Relaxed structures from a DFT study of a 4-layer stack of InSe in AbbA BaaB AccA CaaC stacking; sites lettered from the bottom, anions in capitals

They can include metastable forms, forms that only their symmetry keeps from distorting, and reference structures, such as a clean host or a free molecule. Many lattices were held, and may come from another functional.

A free-standing sheet (8 In and 8 Se atoms), relaxed in r2SCAN+rVV10:
16
Lattice="3.4685 -2.0026 0 3.4685 2.0026 0 0 0 45" pbc="T T F"
Se 0 0 7.088
In 2.312 0 8.368
In 2.312 0 11.157
Se 0 0 12.436
Se 2.312 0 15.597
In 0 0 16.876
In 0 0 19.664
Se 2.312 0 20.943
Se 0 0 24.058
In 4.625 0 25.336
In 4.625 0 28.124
Se 0 0 29.403
Se 4.625 0 32.564
In 0 0 33.843
In 0 0 36.631
Se 4.625 0 37.911

A free-standing sheet (8 In and 8 Se atoms), relaxed in rev-vdW-DF2:
16
Lattice="3.4942 -2.0174 0 3.4942 2.0174 0 0 0 46" pbc="T T F"
Se 0 0 7.609
In 2.329 0 8.908
In 2.329 0 11.712
Se 0 0 13.014
Se 2.329 0 16.092
In 0 0 17.392
In 0 0 20.197
Se 2.329 0 21.499
Se 0 0 24.503
In 4.659 0 25.803
In 4.659 0 28.608
Se 0 0 29.908
Se 4.659 0 32.986
In 0 0 34.287
In 0 0 37.092
Se 4.659 0 38.391

A free-standing sheet (8 In and 8 Se atoms), relaxed in optB86b-vdW:
16
Lattice="3.4831 -2.011 0 3.4831 2.011 0 0 0 46" pbc="T T F"
Se 0 0 7.604
In 2.322 0 8.909
In 2.322 0 11.707
Se 0 0 13.014
Se 2.322 0 16.088
In 0 0 17.394
In 0 0 20.193
Se 2.322 0 21.5
Se 0 0 24.502
In 4.644 0 25.807
In 4.644 0 28.606
Se 0 0 29.913
Se 4.644 0 32.985
In 0 0 34.292
In 0 0 37.09
Se 4.644 0 38.395

A free-standing sheet (8 In and 8 Se atoms), relaxed in LDA:
16
Lattice="3.422 -1.9757 0 3.422 1.9757 0 0 0 45" pbc="T T F"
Se 0 0 7.495
In 2.281 0 8.776
In 2.281 0 11.519
Se 0 0 12.805
Se 2.281 0 15.753
In 0 0 17.039
In 0 0 19.783
Se 2.281 0 21.07
Se 0 0 23.932
In 4.563 0 25.217
In 4.563 0 27.961
Se 0 0 29.247
Se 4.563 0 32.194
In 0 0 33.48
In 0 0 36.223
Se 4.563 0 37.505
